Relaxed point defects in CuSCaSrScO3 (P4/nmm)

Each is one defect in a periodic cell, named by the atoms that it adds and removes. Nearby atoms may have rearranged, and its site needn't be the most stable one. Unless it was free, the lattice is the bulk crystal's, which may come from another functional.

Ca in place of one O atom (Ca17Cu16O47S16Sc16Sr16, charge -1, atomic moments summing to 0.3 μB), relaxed in r2SCAN:
128
Lattice="7.9898 7.9898 0 -7.9898 7.9898 0 0 0 14.9565" pbc="T T T"
Cu -0.996 5.053 0.003
Cu -3.052 6.946 0.007
Cu 0.992 10.945 0.001
Cu -3.068 11.047 0.006
Cu -0.997 12.918 0.004
Cu -0.675 0.992 0.099
Cu 3.032 8.985 0.072
Cu 5.095 7.705 0.195
Cu 5.114 10.238 0.186
S -2.992 4.843 1.219
S 4.992 5.188 1.193
S 1.004 4.971 1.275
S -6.744 8.992 1.346
S -2.969 8.996 1.254
S 0.98 8.98 1.251
S 1 13.005 1.268
S 5.871 8.995 2.084
Ca -0.885 3.283 2.607
Ca -0.955 7.071 2.606
Ca -0.952 10.906 2.6
Ca -0.892 14.697 2.601
Ca 2.921 2.939 2.678
Ca -5.057 7.053 2.676
Ca 3.22 7.092 2.657
Ca 3.232 10.882 2.656
O 1.14 7.044 3.825
O -3.013 7.05 3.829
O -3.022 10.937 3.808
O 1.153 10.934 3.81
O -4.945 5.032 3.95
O 3.042 4.968 3.951
O -0.952 5.181 3.998
O -0.952 12.789 3.996
O 0.896 3.016 4.105
O -0.941 8.998 4.054
O 3.15 8.984 4.069
O 0.89 14.961 4.092
O -5.037 8.988 4.211
O -2.847 3.046 4.278
Sc -2.977 5.088 4.309
Sc 1.082 5.105 4.294
O 5.156 6.941 4.264
Sc -2.986 8.996 4.302
Sc 1.104 8.991 4.286
Sc -2.98 12.891 4.308
Sc 1.086 12.871 4.282
Sc 0.92 0.996 4.606
Sc 5.174 8.986 4.616
O -0.931 1.001 5.369
Sr -0.941 3.524 6.042
Sr -0.929 14.45 6.021
Sr -4.849 7.004 6.143
Sr -0.953 7.107 6.127
Sr -0.954 10.876 6.131
Sr -4.856 10.975 6.15
Sr 3.014 7.067 6.182
Sr 3.017 10.91 6.187
O -2.926 5.297 6.312
O 0.991 5.282 6.305
O -2.901 8.999 6.325
O 1.046 8.999 6.32
O -2.932 12.689 6.311
O 0.996 12.697 6.296
O 4.622 8.971 6.625
Ca 6.907 8.97 7.594
O -1.514 3.133 8.41
O 6.604 6.786 8.414
O -1.007 7.064 8.547
O 2.898 6.962 8.613
O -4.821 7.054 8.584
O -4.812 10.927 8.587
O -1.003 10.936 8.556
O 2.886 11.015 8.621
Sr -3.038 5.107 8.779
Sr 1.072 5.061 8.769
Sr -2.898 8.993 8.821
Sr 0.926 8.995 8.837
Sr -3.021 12.878 8.781
Sr 1.035 12.925 8.767
Sr -6.462 8.989 8.855
Sr 4.464 9.014 9.042
O -0.679 0.996 10.148
Sc -1.114 2.97 10.37
Sc 6.893 7.01 10.389
Sc -4.963 6.978 10.629
Sc -1.022 6.978 10.577
Sc -4.963 11 10.629
Sc -1.023 11.001 10.592
O 0.948 3.188 10.718
Sc 2.918 6.937 10.675
Sc 2.91 11.051 10.688
O 0.955 14.784 10.733
O -4.685 5.015 10.809
O -1.289 4.953 10.837
O 3.296 4.976 10.803
O 0.945 6.625 10.783
O 2.641 8.992 10.84
O 0.942 11.359 10.794
O -2.985 7.273 10.861
O -0.711 8.99 10.866
O -2.987 10.708 10.87
O -1.289 13.021 10.869
O 4.953 7.303 10.974
O -5.181 8.989 10.979
O 4.95 10.679 11.001
Ca 0.883 1.004 12.167
Ca 0.836 4.909 12.28
Ca -3.036 8.986 12.344
Ca 0.836 13.069 12.297
Ca -2.998 4.856 12.363
Ca 4.981 5.126 12.369
Ca 0.95 8.984 12.404
Ca 4.721 8.984 12.515
S 2.74 6.851 13.437
S 2.742 11.13 13.448
S 2.966 3.009 13.53
S -5.016 6.981 13.535
S -1.013 2.909 13.608
S -1.071 6.964 13.558
S 6.984 7.09 13.596
S -1.076 11.002 13.571
Cu 1.002 2.986 14.882
Cu -4.984 5.009 14.934
Cu 2.99 4.977 14.924
Cu -6.978 6.998 14.886
Cu -4.932 8.988 14.857
Cu -0.992 8.974 14.928
Cu 0.987 7.011 14.952

Ca in place of one O atom (Ca17Cu16O47S16Sc16Sr16, charge -3, atomic moments summing to 0.5 μB), loosely relaxed in r2SCAN:
128
Lattice="7.9898 7.9898 0 -7.9898 7.9898 0 0 0 14.9565" pbc="T T T"
Cu -0.975 5.086 0.006
Cu -0.978 12.896 0.006
Cu -0.675 0.999 0.12
S -3.007 4.994 1.334
S 1.043 5.006 1.346
S 4.984 4.996 1.337
S -2.941 8.991 1.301
S 1.029 8.989 1.265
S 1.041 12.972 1.346
S -6.743 8.988 1.361
S 5.781 8.988 2.003
Ca -0.933 3.266 2.58
Ca -0.984 7.055 2.619
Ca 3.188 7.081 2.606
Ca -0.984 10.922 2.619
Ca 3.185 10.901 2.606
Ca -0.927 14.714 2.584
Ca 2.942 2.944 2.707
Ca -5.05 7.043 2.708
O -3.02 7.045 3.92
O 1.13 7.026 3.868
O 3.109 8.992 3.933
O -3.013 10.931 3.922
O 1.121 10.948 3.865
O -0.975 5.165 4.015
O -0.974 12.817 4.013
O 0.859 3.01 4.065
O 3.019 4.917 4.087
O -4.97 5.059 4.08
O -0.952 8.984 4.053
O 0.867 14.967 4.074
O -2.88 3.047 4.227
O 5.102 6.94 4.228
O -5.039 8.992 4.191
Sc -2.99 5.074 4.332
Sc 1.048 5.075 4.306
Sc -2.997 8.987 4.343
Sc 1.091 8.988 4.27
Sc -2.99 12.903 4.331
Sc 1.048 12.9 4.306
Sc 0.92 1.003 4.571
Sc 5.116 8.989 4.554
O -0.963 0.995 5.278
Sr -0.976 3.507 6.064
Sr 2.967 7.039 6.14
Sr -0.966 7.094 6.127
Sr -0.963 10.88 6.126
Sr 2.965 10.936 6.14
Sr -0.974 14.468 6.07
Sr -4.868 6.977 6.181
Sr -4.865 11.001 6.18
O 0.927 5.285 6.323
O 1.041 8.987 6.31
O 0.929 12.684 6.32
O -2.91 5.247 6.352
O -2.928 8.989 6.356
O -2.903 12.725 6.351
O 4.443 8.989 6.47
Ca -0.886 0.998 7.478
O -1.773 2.88 8.37
O 6.205 7.108 8.366
O -1.003 7.142 8.53
O -1.007 10.833 8.529
O -4.73 6.921 8.616
O 2.826 6.943 8.591
O 2.83 11.036 8.591
O -4.74 11.064 8.615
Sr -3.048 4.948 8.825
Sr 1.13 4.991 8.77
Sr 4.941 5.04 8.823
Sr -2.846 8.987 8.788
Sr 0.894 8.991 8.808
Sr 4.477 8.99 8.833
Sr 1.129 12.989 8.768
Sr -6.286 8.986 8.854
Sc -1.025 2.799 10.304
Sc 6.965 7.19 10.295
Sc -1.022 6.926 10.529
Sc -1.022 11.052 10.528
O -0.873 4.866 10.589
Sc 2.915 6.963 10.65
O -0.873 13.111 10.583
Sc -4.909 6.975 10.656
Sc -4.91 11.004 10.655
Sc 2.915 11.016 10.65
O 1.024 2.807 10.791
O 2.851 4.982 10.848
O -6.964 7.182 10.783
O -4.657 8.99 10.796
O -1.112 8.989 10.847
O 2.852 12.996 10.845
O 0.918 7.024 10.917
O 4.942 6.973 10.918
O 2.885 8.989 10.861
O 0.918 10.952 10.918
O 4.943 11.006 10.92
O -2.945 6.768 11.043
O -2.946 11.211 11.04
O 6.845 8.99 11.22
Ca 0.914 4.89 12.192
Ca 0.908 8.988 12.248
Ca 4.871 8.988 12.25
Ca 0.914 13.089 12.187
Ca 0.88 0.997 12.281
Ca -2.972 4.845 12.324
Ca 5.017 5.145 12.322
Ca -2.918 8.99 12.303
S 2.805 6.799 13.469
S -5.008 7.016 13.545
S -5.006 10.963 13.547
S 2.806 11.18 13.47
S -1.051 6.983 13.584
S -1.05 10.997 13.583
S -0.993 3.072 13.741
S -0.994 14.908 13.739
Cu 1.066 3.002 14.947
Cu -4.95 5.022 14.948
Cu 3.045 4.971 14.948
Cu -6.925 6.986 14.946
Cu -3.047 6.97 14.948
Cu 0.992 7.037 14.878
Cu 5.11 7.762 14.861
Cu -4.892 8.989 14.877
Cu -0.937 8.989 14.946
Cu 3.032 8.989 14.871
Cu 5.11 10.218 14.86
Cu 0.992 10.94 14.875
Cu -3.042 11.013 14.947

Ca in place of one S atom (Ca17Cu16O48S15Sc16Sr16, charge +2), loosely relaxed in r2SCAN:
128
Lattice="7.9898 7.9898 0 -7.9898 7.9898 0 0 0 14.9565" pbc="T T T"
Cu 0.997 6.987 0.015
Cu -1.036 8.988 0.007
Cu 3.014 8.988 0.009
Cu 0.996 10.991 0.014
S 0.999 4.93 1.303
S -2.995 4.988 1.343
S 4.996 4.996 1.344
S -3.074 8.987 1.319
S 5.05 8.993 1.311
S 1.002 13.049 1.304
S 0.99 8.988 1.376
Ca 0.96 1.002 2.089
Ca -1.171 3.172 2.643
Ca -4.838 6.837 2.646
Ca -4.835 11.14 2.646
Ca -1.169 14.805 2.645
Ca -0.996 7.002 2.698
Ca 2.988 6.996 2.697
Ca -0.995 10.974 2.698
Ca 2.99 10.978 2.695
O -0.899 0.995 3.757
O 0.988 2.896 3.787
O -6.995 7.09 3.799
O -5.098 8.992 3.819
O -2.995 3.003 4.09
O -4.989 4.991 4.074
O -1.008 5.004 4.079
O 2.999 4.989 4.078
O -3.001 6.986 4.081
O 1.002 6.958 4.102
O 4.989 6.982 4.084
O -1.032 8.986 4.104
O 3.031 8.99 4.097
O -2.994 10.99 4.08
O 0.998 11.018 4.097
O -1.007 12.978 4.084
Sc 0.996 4.922 4.343
Sc -3.068 8.988 4.349
Sc 5.067 8.988 4.337
Sc 0.998 13.053 4.344
Sc -3 4.997 4.442
Sc 4.99 4.99 4.442
Sc 1 8.988 4.357
Sc 0.992 1 4.625
Sr -0.981 7.01 6.121
Sr 2.976 7.014 6.119
Sr -0.979 10.965 6.122
Sr 2.971 10.967 6.12
Sr -1.066 3.063 6.247
Sr 3.06 3.064 6.242
Sr -4.921 6.92 6.242
Sr 6.917 6.92 6.246
O 0.997 4.823 6.359
O -3.008 5.001 6.437
O 4.98 4.987 6.437
O -3.155 8.989 6.365
O 1 8.991 6.375
O 5.177 8.985 6.354
O 1.009 13.149 6.36
O 0.956 1.008 6.523
O -0.99 6.992 8.522
O 2.994 6.995 8.521
O -0.993 10.983 8.523
O 3 10.977 8.522
O -1.035 3.029 8.593
O 3.004 3.005 8.591
O -4.99 6.986 8.59
O -1.023 14.947 8.592
Sr 0.987 4.967 8.809
Sr -3.033 8.988 8.815
Sr 1.006 8.986 8.801
Sr 5.01 8.989 8.806
Sr 0.988 13.008 8.81
Sr -2.993 4.992 8.856
Sr -6.989 8.988 8.918
Sr -2.991 12.981 8.857
Sc -0.996 6.995 10.543
Sc 2.99 6.995 10.542
Sc -0.996 10.981 10.544
Sc 2.991 10.98 10.543
Sc -1.012 3.006 10.611
Sc 2.997 3.001 10.609
Sc -4.992 6.986 10.609
Sc 6.979 6.98 10.61
O 0.993 2.997 10.909
O -1.003 5.004 10.911
O 2.993 5.001 10.898
O -2.991 6.991 10.896
O 0.997 6.992 10.88
O 4.981 6.986 10.908
O -4.999 8.988 10.917
O -1.002 8.988 10.879
O 2.995 8.987 10.88
O 6.984 8.988 10.894
O -2.991 10.985 10.898
O 0.997 10.983 10.878
O 4.981 10.99 10.915
O -1.002 12.972 10.912
O 2.993 12.975 10.895
O 0.994 14.98 10.912
Ca 0.996 8.988 12.249
Ca 0.991 0.999 12.271
Ca -3.001 4.997 12.268
Ca 0.996 5.021 12.259
Ca 4.989 4.99 12.269
Ca -2.976 8.988 12.258
Ca 4.964 8.987 12.254
Ca 0.998 12.956 12.259
S -1.024 3.02 13.628
S 3.023 3.027 13.633
S -4.966 6.96 13.632
S -0.984 7.009 13.613
S 2.971 7.01 13.609
S 6.963 6.966 13.63
S -0.984 10.967 13.613
S 2.968 10.967 13.608
Cu -0.833 0.999 14.884
Cu 0.995 2.816 14.885
Cu -2.938 6.994 14.94
Cu 4.931 6.996 14.92
Cu -6.994 7.172 14.887
Cu -5.209 8.988 14.89
Cu -2.94 10.979 14.938
Cu 4.931 10.981 14.906
Cu -0.989 5.055 14.953
Cu 2.999 5.06 14.954
Cu -0.989 12.921 14.954
Cu 2.999 12.917 14.952

Ca in place of one S atom (Ca17Cu16O48S15Sc16Sr16, charge +4), relaxed in r2SCAN:
128
Lattice="7.9898 7.9898 0 -7.9898 7.9898 0 0 0 14.9565" pbc="T T T"
Cu 0.997 7.056 -0.001
Cu -0.942 8.987 0.007
Cu -1.034 12.8 0.001
Ca 0.85 1.003 0.527
S -2.992 5.018 1.405
S 0.979 8.995 1.41
S -2.98 12.964 1.4
S 0.987 5.181 1.501
S -2.786 8.993 1.474
S 0.969 12.808 1.502
S 4.662 9.057 1.599
O -0.125 1.001 2.432
Ca -0.958 3.202 2.603
Ca -0.957 14.78 2.605
Ca 3.065 3.2 2.717
Ca -4.925 6.796 2.72
Ca 2.931 7.05 2.704
Ca 2.89 10.946 2.701
Ca -1.007 7.051 2.77
Ca -1.014 10.937 2.777
O -5.07 8.995 3.585
O -2.619 2.935 4.144
O 0.975 3.048 4.084
O 3.022 5.15 4.066
O 1.011 7.049 4.075
O 5.325 7.066 4.098
O 0.985 10.942 4.086
O -3.113 11.021 4.147
O 3.019 12.827 4.071
O 0.977 14.939 4.085
O -0.991 5.148 4.157
O -3.122 6.965 4.15
Sc -6.945 8.993 4.164
O -1.089 8.987 4.208
O -0.995 12.86 4.16
Sc 1 5.057 4.433
Sc -3.12 8.992 4.353
O 3.023 9.011 4.374
Sc 4.966 8.998 4.422
Sc 0.997 12.933 4.442
Sc -2.976 4.945 4.452
Sc 5.01 5.052 4.452
Sc 0.944 8.992 4.508
O 0.842 1.003 6.23
Sr -0.938 3.03 6.192
Sr 2.968 3.064 6.174
Sr -5.016 6.929 6.177
Sr 2.947 6.944 6.203
Sr -1.072 7.026 6.163
Sr -1.072 10.952 6.16
Sr 2.948 11.046 6.205
Sr -0.945 14.954 6.191
O -3.095 4.962 6.44
O 4.899 5.047 6.438
O 1.085 5.058 6.437
O -3.28 8.995 6.363
O 5.382 8.978 6.369
O 1.081 12.929 6.443
O 0.831 8.986 6.489
O 2.885 2.941 8.566
O -0.94 3.074 8.592
O -1.146 6.911 8.559
O -5.097 7.049 8.57
O 3.083 7.095 8.575
O 3.09 10.877 8.573
O -1.146 11.064 8.552
O -0.94 14.909 8.59
Sr 0.985 0.999 8.674
Sr -2.987 4.974 8.821
Sr 0.954 5.007 8.822
Sr 5.001 5.016 8.819
Sr -3.085 8.99 8.768
Sr 5.011 8.988 8.752
Sr 0.952 12.978 8.826
Sr 1.012 8.984 8.858
Sc -1.053 10.986 10.544
Sc -0.988 3.005 10.58
Sc 2.949 2.996 10.558
Sc -5.038 6.99 10.562
Sc -1.054 6.988 10.552
Sc 3.013 7.009 10.57
Sc 3.014 10.966 10.567
Sc -0.988 14.972 10.58
O 0.979 7.008 10.804
O 0.979 10.967 10.795
O -0.992 0.999 10.899
O 2.986 5 10.906
O -5.019 8.989 10.939
O -1.029 8.988 10.862
O 2.987 12.974 10.902
O -2.979 2.996 10.975
O 0.983 3.037 11.037
O -1.022 4.997 10.979
O -3.048 6.988 10.968
O 5.01 6.989 10.971
O 2.98 8.987 10.978
O -3.049 10.985 10.953
O -1.019 12.977 10.972
O 0.984 14.938 11.036
Ca 0.989 1 12.15
Ca -3.016 4.997 12.24
Ca 0.987 5.096 12.192
Ca -2.972 8.989 12.191
Ca 0.966 8.989 12.229
Ca 4.954 8.99 12.209
Ca 0.992 12.873 12.188
Ca -3.013 12.964 12.226
S -0.978 7.01 13.59
S 2.974 6.984 13.618
S -0.986 10.953 13.578
S 2.966 10.979 13.626
S -0.915 2.836 13.949
S 2.871 2.872 13.884
S -5.112 7.108 13.88
S 7.085 7.135 13.918
Cu 0.998 3.73 14.841
Cu 1.012 14.248 14.837
Cu -3.071 3.119 14.95
Cu -4.852 4.928 14.865
Cu 3.12 5.041 14.865
Cu -1.071 5.13 14.949
Cu 4.943 6.75 14.855
Cu 2.99 8.938 14.946
Cu 6.092 8.922 14.95
Cu -4.31 8.984 14.882
Cu -2.869 6.928 14.952
Cu 0.999 10.918 14.952
Cu -2.873 11.045 14.952

Ca in place of one S atom (Ca17Cu16O48S15Sc16Sr16, charge -2), relaxed in r2SCAN:
128
Lattice="7.9898 7.9898 0 -7.9898 7.9898 0 0 0 14.9565" pbc="T T T"
Cu -0.922 8.989 0.002
Cu 2.918 8.988 0.002
Cu 1.022 2.846 0.245
Cu -6.972 7.147 0.243
Cu -0.865 1.01 0.282
Cu -5.109 8.99 0.318
S -3 4.992 1.307
S 4.99 4.993 1.307
S 0.993 5.175 1.381
S -2.842 8.986 1.357
S 4.836 8.987 1.351
S 0.992 12.802 1.384
S 0.998 8.988 1.482
Ca 0.993 0.998 2.175
Ca -1.13 3.131 2.605
Ca 3.125 3.126 2.612
Ca -4.87 6.855 2.611
Ca 6.853 6.862 2.603
Ca -0.993 7.005 2.668
Ca 2.98 7.002 2.668
Ca -0.989 10.973 2.666
Ca 2.983 10.97 2.667
O -0.923 0.982 3.905
O 0.976 2.912 3.898
O -6.978 7.075 3.905
O -5.078 9.008 3.942
O -2.995 3.001 4.089
O -1.009 5.014 4.088
O 2.998 4.982 4.098
O -3.006 6.985 4.087
O 4.967 6.984 4.082
O -2.974 10.992 4.08
O -1.008 12.991 4.094
O 3 12.964 4.087
O 1.01 6.963 4.193
O -1.027 8.975 4.168
O 3.019 9 4.178
O 0.984 11.012 4.189
Sc 0.993 4.925 4.35
Sc 0.995 13.051 4.349
Sc -2.999 4.992 4.422
Sc 4.991 4.993 4.421
Sc -3.063 8.989 4.353
Sc 0.994 8.988 4.361
Sc 5.057 8.987 4.352
Sc 0.988 1 4.668
Sr -0.974 7.02 6.089
Sr 2.967 7.018 6.086
Sr -0.973 10.953 6.09
Sr 2.956 10.961 6.087
Sr -1.054 3.046 6.216
Sr 3.048 3.049 6.213
Sr -4.941 6.936 6.21
Sr 6.933 6.94 6.213
O 0.991 4.816 6.379
O -3.007 4.999 6.435
O 4.99 4.991 6.435
O -3.144 8.991 6.379
O 0.988 8.989 6.383
O 5.156 8.981 6.378
O 1.005 13.152 6.379
O 0.967 1.014 6.574
O -0.943 7.039 8.485
O 2.937 7.051 8.484
O -0.944 10.94 8.488
O 2.943 10.923 8.485
O -1.004 2.988 8.577
O -5.014 7.026 8.572
O -5.009 10.954 8.574
O -0.992 14.985 8.575
Sr 0.992 4.928 8.824
Sr -3.061 8.987 8.822
Sr 0.995 8.989 8.759
Sr 5.05 8.986 8.823
Sr 0.994 13.049 8.822
Sr -2.995 4.992 8.873
Sr 4.991 4.994 8.874
Sr 0.996 0.995 8.975
Sc -0.983 7.01 10.503
Sc 2.972 7.009 10.502
Sc -0.981 10.966 10.505
Sc 2.972 10.966 10.502
Sc -1.008 2.997 10.633
Sc 2.995 2.996 10.629
Sc -4.995 6.991 10.627
Sc 6.984 6.989 10.631
O -0.998 5.017 10.774
O 2.987 5.015 10.761
O -2.976 6.998 10.773
O 4.964 6.996 10.775
O -2.975 10.978 10.772
O 4.963 10.98 10.78
O -0.997 12.958 10.774
O 2.987 12.961 10.758
O 0.994 3.002 10.903
O 0.995 6.995 10.892
O -4.991 8.988 10.931
O -0.996 8.988 10.889
O 2.987 8.988 10.888
O 6.979 8.988 10.916
O 0.996 10.981 10.894
O 0.994 14.974 10.911
Ca -3.001 4.992 12.237
Ca 4.99 4.993 12.238
Ca 0.996 8.988 12.249
Ca 0.995 5.016 12.256
Ca -2.973 8.988 12.26
Ca 4.962 8.987 12.259
Ca 0.996 12.96 12.259
Ca -6.988 8.985 12.533
S -1.131 3.131 13.441
S 3.117 3.14 13.436
S -4.872 6.844 13.438
S -1.134 14.844 13.441
S -0.981 7.016 13.595
S 2.963 7.014 13.591
S -0.982 10.962 13.598
S 2.965 10.963 13.594
Cu -0.915 4.959 14.902
Cu 2.908 4.96 14.915
Cu -3.036 7.068 14.883
Cu 0.996 7.062 14.94
Cu 5.01 7.064 14.88
Cu -3.038 10.906 14.883
Cu 0.997 10.916 14.94
Cu 5.014 10.911 14.881
Cu -0.912 13.022 14.905
Cu 2.907 13.015 14.917

Ca in place of one S atom (Ca17Cu16O48S15Sc16Sr16, charge +1, atomic moments summing to 0.5 μB), loosely relaxed in r2SCAN:
128
Lattice="7.9898 7.9898 0 -7.9898 7.9898 0 0 0 14.9565" pbc="T T T"
Cu -0.785 0.998 0.02
Cu 0.995 7.002 0.009
Cu -5.215 8.989 0.022
Cu -0.953 8.989 0.005
Cu 2.936 8.988 0.004
Cu 0.995 10.976 0.01
S -2.996 4.991 1.323
S 0.999 4.953 1.304
S 4.994 4.995 1.323
S 4.9 8.989 1.344
S 0.999 13.025 1.305
S -2.911 8.989 1.356
S 0.993 8.988 1.407
Ca 0.983 1.001 2.097
Ca -1.178 3.13 2.622
Ca -4.825 6.867 2.625
Ca 6.813 6.857 2.623
Ca -4.824 11.11 2.625
Ca -0.996 7.008 2.687
Ca 2.987 7.006 2.686
Ca -0.996 10.97 2.688
Ca 2.988 10.97 2.686
O -0.919 0.996 3.821
O 0.991 2.892 3.792
O -6.994 7.094 3.799
O -5.08 8.992 3.859
O -4.989 4.999 4.061
O -1.009 4.991 4.067
O 2.999 4.983 4.064
O -2.989 6.986 4.084
O 0.998 6.956 4.102
O 4.977 6.984 4.083
O -1.025 8.986 4.142
O 3.02 8.99 4.144
O -2.984 10.991 4.083
O 0.996 11.019 4.1
O 4.981 10.991 4.087
O -1.008 12.99 4.072
Sc 0.995 4.915 4.326
Sc 0.997 13.061 4.326
Sc -3 4.994 4.427
Sc 4.989 4.992 4.427
Sc -3.058 8.988 4.358
Sc 0.997 8.988 4.367
Sc 5.054 8.988 4.353
Sc 0.991 1 4.625
Sr -0.979 7.011 6.113
Sr 2.971 7.006 6.113
Sr -0.98 10.963 6.114
Sr 2.969 10.974 6.113
Sr -1.064 3.053 6.233
Sr 3.059 3.064 6.23
Sr -4.928 6.919 6.23
Sr 6.923 6.93 6.232
O 0.994 4.826 6.35
O -3.005 5 6.429
O 4.983 4.991 6.43
O -3.164 8.986 6.376
O 0.996 8.992 6.385
O 5.169 8.985 6.372
O 1.003 13.144 6.351
O 0.965 1.008 6.529
O -0.988 6.987 8.519
O 2.985 6.995 8.519
O -0.986 10.989 8.52
O 2.987 10.976 8.519
O -1.019 3.031 8.591
O 2.993 3.007 8.589
O -4.998 6.984 8.589
O -1.011 14.944 8.59
Sr 0.988 4.961 8.809
Sr -3.035 8.991 8.821
Sr 1.002 8.983 8.8
Sr 5.013 8.991 8.819
Sr 0.989 13.021 8.81
Sr -2.995 4.989 8.859
Sr -6.99 8.985 8.929
Sr -2.993 12.98 8.859
Sc -0.997 6.996 10.541
Sc 2.987 6.996 10.541
Sc -0.997 10.98 10.542
Sc 2.988 10.979 10.542
Sc -1.008 3.006 10.618
Sc 2.995 3.003 10.616
Sc -4.995 6.984 10.615
Sc -1.007 14.97 10.617
O 0.994 2.997 10.924
O -1.002 5.006 10.901
O 2.991 5.004 10.889
O -2.991 6.99 10.878
O 0.995 6.995 10.877
O 4.98 6.988 10.883
O -5 8.988 10.906
O -1.003 8.988 10.877
O 2.995 8.987 10.882
O 6.987 8.988 10.889
O -2.991 10.986 10.88
O 0.996 10.981 10.874
O 4.979 10.988 10.89
O -1.001 12.969 10.901
O 2.991 12.972 10.887
O 0.994 14.979 10.928
Ca 0.994 0.998 12.318
Ca -3.001 4.995 12.275
Ca 0.995 5.024 12.268
Ca 4.99 4.992 12.275
Ca -2.981 8.988 12.264
Ca 0.994 8.988 12.252
Ca 4.97 8.987 12.264
Ca 0.996 12.952 12.268
S -1.045 3.023 13.601
S -4.948 6.958 13.602
S -0.986 7.008 13.607
S 2.971 7.009 13.603
S 6.943 6.963 13.601
S -4.946 11.019 13.601
S -0.985 10.968 13.606
S 2.969 10.969 13.604
Cu 1.002 2.887 14.906
Cu -0.996 5.055 14.946
Cu 3 5.058 14.946
Cu -6.99 7.102 14.913
Cu -2.99 7.061 14.922
Cu 4.977 7.056 14.908
Cu -2.989 10.916 14.92
Cu 4.977 10.919 14.904
Cu -0.995 12.922 14.946
Cu 3 12.919 14.946

Ca in place of one S atom (Ca17Cu16O48S15Sc16Sr16, charge +3, atomic moments summing to 0.5 μB), relaxed in r2SCAN:
128
Lattice="7.9898 7.9898 0 -7.9898 7.9898 0 0 0 14.9565" pbc="T T T"
Cu 1.009 7.06 0.004
Cu -5.123 8.933 0.02
Cu -1.056 8.985 0.009
Cu 1.018 10.909 -0.001
Cu -0.993 12.789 0.005
Ca 0.052 1.042 1.034
S 0.998 5.015 1.372
S -2.993 5.07 1.386
S -3.06 8.993 1.368
S 0.93 8.994 1.37
S -2.981 12.899 1.41
S 0.985 12.956 1.362
S 4.65 9.131 1.506
Ca 3.032 3.055 2.71
Ca -1.078 3.36 2.744
Ca -4.957 6.953 2.713
Ca 3.019 7.009 2.702
Ca -1.005 7.082 2.732
Ca -1.001 10.914 2.745
Ca 2.982 11.029 2.716
Ca -1.048 14.643 2.722
O -0.805 1.009 3.141
O 0.918 3.031 4.026
O 3.013 5.033 4.047
O 1.065 7.028 4.022
O -5.093 9.005 3.978
O 1.045 10.974 4.045
O 0.924 14.967 4.039
O -3.054 7.024 4.067
O 5.133 6.978 4.095
O -3.048 10.979 4.076
O 3.01 12.965 4.066
O -2.834 3.039 4.179
O -0.994 5.165 4.163
O -1.014 8.995 4.166
O 3.111 9.009 4.245
O -0.993 12.853 4.168
Sc 5.138 9.001 4.26
Sc 0.931 1.009 4.352
Sc 1.022 5.043 4.413
Sc -3.058 8.998 4.408
Sc 1.042 8.996 4.422
Sc 1.019 12.962 4.437
Sc -3.003 5.056 4.472
Sc -3.004 12.955 4.457
Sr 3.036 6.99 6.131
Sr 3.043 11.007 6.133
Sr 2.977 3.026 6.182
Sr -0.981 3.071 6.216
Sr -5.008 6.984 6.195
Sr -0.992 7.062 6.167
Sr -0.992 10.929 6.162
Sr -0.984 14.924 6.217
O 0.791 1.018 6.34
O 5.408 8.977 6.28
O 1.088 5.021 6.412
O 4.913 4.975 6.444
O -3.098 8.992 6.414
O 0.962 8.994 6.423
O 1.082 12.971 6.431
O -3.074 5.082 6.457
O 3.116 7.093 8.527
O 3.136 10.879 8.522
O 2.884 2.916 8.569
O -0.966 3.103 8.594
O -1.008 6.936 8.562
O -5.114 7.09 8.579
O -1.028 11.053 8.554
O -0.96 14.884 8.597
Sr 5.045 8.99 8.708
Sr 0.999 1.003 8.776
Sr -2.964 5.018 8.846
Sr 0.98 5.013 8.814
Sr -3.053 8.995 8.829
Sr 1.048 8.988 8.82
Sr -2.969 12.968 8.831
Sr 0.983 12.984 8.826
Sc 3.035 6.999 10.528
Sc 3.034 10.981 10.521
Sc -0.979 3.019 10.592
Sc 2.959 2.985 10.574
Sc -5.028 7.005 10.585
Sc -0.997 6.999 10.567
Sc -0.998 10.98 10.556
Sc -0.979 14.963 10.595
O -4.989 4.991 10.84
O 1.024 7.005 10.832
O 1.022 10.975 10.813
O -0.991 1.001 10.863
O 3.001 4.996 10.851
O -3.011 7.002 10.868
O -0.994 8.99 10.896
O 3.002 8.989 10.903
O -3.014 10.972 10.862
O -2.971 3.023 10.963
O 0.989 3.02 11.037
O -0.993 5.008 10.991
O 5.019 6.969 10.966
O -5.017 8.991 10.954
O -0.99 12.971 10.99
O 0.989 14.958 11.049
Ca 4.949 9.001 12.111
Ca -3.002 5.029 12.245
Ca 1.021 5.07 12.233
Ca -2.986 8.986 12.242
Ca 1.006 8.994 12.226
Ca -3.005 12.922 12.211
Ca 1.032 12.908 12.24
Ca -6.986 8.991 12.271
S -4.868 6.978 13.638
S -0.951 6.991 13.601
S 2.998 6.951 13.616
S -0.964 10.951 13.575
S 2.982 10.979 13.6
S -4.895 10.931 13.666
S -0.906 2.841 13.896
S 7.106 7.108 13.91
Cu 5.804 8.815 14.683
Cu 4.994 6.541 14.769
Cu -2.998 3.184 14.919
Cu 1.233 3.302 14.85
Cu -6.657 6.735 14.949
Cu 2.995 8.924 14.86
Cu 3.056 4.998 14.952
Cu -1 5.07 14.95
Cu -2.871 7.06 14.953
Cu -2.874 10.915 14.953
Cu 3.06 12.856 14.954
